Relaxed crystal structures

Ti3C2 (Immm), relaxed in r2SCAN:
{"group": "Immm", "cell": {"a": 3.078, "b": 9.188, "c": 4.292}, "sites": [["Ti", "2c", 0.5, 0.5, 0], ["Ti", "4h", 0, 0.3188, 0.5], ["C", "4g", 0, 0.3346, 0]]}

Ti3C2 (Immm), relaxed in PBEsol:
{"group": "Immm", "cell": {"a": 3.055, "b": 9.099, "c": 4.262}, "sites": [["Ti", "2c", 0.5, 0.5, 0], ["Ti", "4h", 0, 0.32, 0.5], ["C", "4g", 0, 0.3346, 0]]}

V2C (Pnnm), relaxed in r2SCAN:
{"group": "Pnnm", "cell": {"a": 4.503, "b": 5.035, "c": 2.848}, "sites": [["V", "4g", 0.2403, 0.3485, 0], ["C", "2a", 0, 0, 0]]}

Ti6C (R-3m), relaxed in r2SCAN:
{"group": "R-3m", "cell": {"a": 3.005, "c": 42.036}, "sites": [["Ti", "6c", 0, 0, 0.3055], ["Ti", "6c", 0, 0, 0.0862], ["Ti", "6c", 0, 0, 0.1942], ["C", "3a", 0, 0, 0]]}

Ti6C (P-3m1), relaxed in r2SCAN:
{"group": "P-3m1", "cell": {"a": 2.992, "c": 14.097}, "sites": [["Ti", "2d", "1/3", "2/3", 0.0847], ["Ti", "2d", "1/3", "2/3", 0.7413], ["Ti", "2d", "1/3", "2/3", 0.4183], ["C", "1a", 0, 0, 0]]}

Ti4C (R-3m), relaxed in r2SCAN:
{"group": "R-3m", "cell": {"a": 3.025, "c": 28.301}, "sites": [["Ti", "6c", 0, 0, 0.2923], ["Ti", "6c", 0, 0, 0.128], ["C", "3a", 0, 0, 0]]}

Ti7C (P-3m1), relaxed in r2SCAN:
{"group": "P-3m1", "cell": {"a": 2.994, "c": 16.369}, "sites": [["Ti", "2d", "1/3", "2/3", 0.0716], ["Ti", "2c", 0, 0, 0.2215], ["Ti", "2d", "1/3", "2/3", 0.3586], ["Ti", "1b", 0, 0, 0.5], ["C", "1a", 0, 0, 0]]}

Ti7C (R3m), relaxed in r2SCAN:
{"group": "R3m", "cell": {"a": 2.993, "c": 49.044}, "sites": [["Ti", "3a", 0, 0, 0.3573], ["Ti", "3a", 0, 0, 0.0742], ["Ti", "3a", 0, 0, 0.4532], ["Ti", "3a", 0, 0, 0.1666], ["Ti", "3a", 0, 0, 0.5468], ["Ti", "3a", 0, 0, 0.2592], ["Ti", "3a", 0, 0, 0.6425], ["C", "3a", 0, 0, 0.0003]]}

Ti6VC (R3m), relaxed in r2SCAN:
{"group": "R3m", "cell": {"a": 2.948, "c": 48.837}, "sites": [["Ti", "3a", 0, 0, 0.3573], ["Ti", "3a", 0, 0, 0.0735], ["Ti", "3a", 0, 0, 0.4536], ["Ti", "3a", 0, 0, 0.1675], ["Ti", "3a", 0, 0, 0.5487], ["Ti", "3a", 0, 0, 0.2619], ["V", "3a", 0, 0, 0.6432], ["C", "3a", 0, 0, -0.0014]]}

Ti7C (R3m), relaxed in PBEsol:
{"group": "R3m", "cell": {"a": 2.962, "c": 48.527}, "sites": [["Ti", "3a", 0, 0, 0.3573], ["Ti", "3a", 0, 0, 0.074], ["Ti", "3a", 0, 0, 0.4529], ["Ti", "3a", 0, 0, 0.1663], ["Ti", "3a", 0, 0, 0.5464], ["Ti", "3a", 0, 0, 0.2588], ["Ti", "3a", 0, 0, 0.642], ["C", "3a", 0, 0, -0.0001]]}

Ti7C (P3m1), relaxed in PBEsol:
{"group": "P3m1", "cell": {"a": 2.966, "c": 16.188}, "sites": [["Ti", "1b", "1/3", "2/3", 0.0719], ["Ti", "1a", 0, 0, 0.2238], ["Ti", "1c", "2/3", "1/3", 0.3599], ["Ti", "1a", 0, 0, 0.5013], ["Ti", "1c", "2/3", "1/3", 0.641], ["Ti", "1a", 0, 0, 0.7777], ["Ti", "1c", "2/3", "1/3", 0.9274], ["C", "1a", 0, 0, -0.0002]]}

Ti7C (P3m1), relaxed in r2SCAN:
{"group": "P3m1", "cell": {"a": 2.996, "c": 16.367}, "sites": [["Ti", "1b", "1/3", "2/3", 0.0719], ["Ti", "1a", 0, 0, 0.2245], ["Ti", "1c", "2/3", "1/3", 0.3608], ["Ti", "1a", 0, 0, 0.5027], ["Ti", "1c", "2/3", "1/3", 0.6421], ["Ti", "1a", 0, 0, 0.779], ["Ti", "1c", "2/3", "1/3", 0.9289], ["C", "1a", 0, 0, 0.0008]]}
